Relaxed structures: Zn0.0625Cd0.9375Se/Hg0.4375Cd0.5Mg0.0625Se on Zn0.125Cd0.875Se(001)

Each layer is strained to the substrate's lattice, and an alloy is one quasirandom cell.

A superlattice of the two layers (Cd36Hg9MgSe48Zn2), relaxed in r2SCAN:
96
Lattice="8.5659 0 0 0 8.5659 0 0 0 37.0632" pbc="T T T"
Cd 0.001 4.285 0.721
Cd 4.284 4.286 0.738
Cd 4.283 8.563 0.749
Zn 0 8.561 0.762
Se 2.032 8.564 2.172
Se 6.535 8.564 2.175
Se 2.14 4.282 2.267
Se 6.428 4.284 2.271
Cd 2.125 2.113 3.773
Cd 6.441 2.114 3.774
Cd 2.125 6.45 3.774
Cd 6.441 6.45 3.778
Se 0.001 2.141 5.341
Se 4.283 2.134 5.311
Se 0.001 6.423 5.343
Se 4.282 6.43 5.313
Cd 0 0 6.881
Cd 4.283 -0.001 6.873
Cd 0 4.282 6.889
Cd 4.282 4.281 6.88
Se 2.142 0 8.42
Se 6.424 0 8.42
Se 2.134 4.282 8.448
Se 6.431 4.282 8.448
Cd 2.11 2.125 9.988
Cd 6.454 2.125 9.988
Cd 2.11 6.44 9.988
Cd 6.454 6.44 9.988
Se 4.282 2.143 11.488
Se 4.282 6.423 11.489
Se 0 2.033 11.593
Se -0.001 6.533 11.593
Zn 0 0.001 13.007
Cd 4.282 0 13.028
Cd -0.001 4.283 13.021
Cd 4.282 4.283 13.027
Se 2.023 0.001 14.438
Se 6.541 0.002 14.436
Se 2.14 4.283 14.564
Se 6.424 4.283 14.563
Cd 2.122 2.101 16.055
Cd 6.442 2.101 16.054
Cd 2.122 6.466 16.053
Cd 6.441 6.467 16.05
Se 4.282 2.112 17.59
Se 8.564 2.143 17.624
Se 8.563 6.418 17.62
Se 4.283 6.459 17.588
Cd 4.286 4.286 19.113
Cd 4.281 0.003 19.188
Cd 8.559 4.281 19.176
Hg 8.562 8.562 19.198
Se 2.154 4.311 20.689
Se 6.407 4.282 20.704
Se 2.152 8.563 20.76
Se 6.408 8.563 20.765
Hg 2.131 2.178 22.294
Cd 6.436 2.157 22.282
Cd 2.128 6.415 22.299
Cd 6.435 6.405 22.288
Se 4.3 2.16 23.84
Se 4.284 6.4 23.824
Se 8.548 2.213 23.879
Se 8.563 6.342 23.865
Mg 0 4.283 25.404
Cd 4.291 4.284 25.413
Hg 4.288 8.559 25.381
Hg 8.562 8.558 25.36
Se 2.097 4.281 26.881
Se 6.479 4.305 26.894
Se 2.14 8.563 26.953
Se 6.426 8.559 26.968
Hg 2.145 2.161 28.502
Hg 6.425 2.171 28.499
Hg 2.142 6.399 28.507
Cd 6.418 6.406 28.502
Se 0.002 2.165 30.083
Se 4.285 2.172 30.095
Se 4.297 6.396 30.083
Se 8.549 6.393 30.066
Cd 4.283 8.564 31.599
Hg 8.561 8.556 31.615
Cd 0 4.284 31.659
Cd 4.289 4.287 31.693
Se 2.125 4.303 33.227
Se 6.448 4.283 33.239
Se 2.154 8.553 33.168
Se 6.406 8.561 33.18
Hg 2.103 2.121 34.767
Cd 6.464 2.113 34.755
Cd 6.461 6.448 34.768
Cd 2.106 6.455 34.775
Se 4.302 2.14 36.275
Se 4.285 6.426 36.265
Se 8.551 2.018 36.39
Se -0.001 6.546 36.378
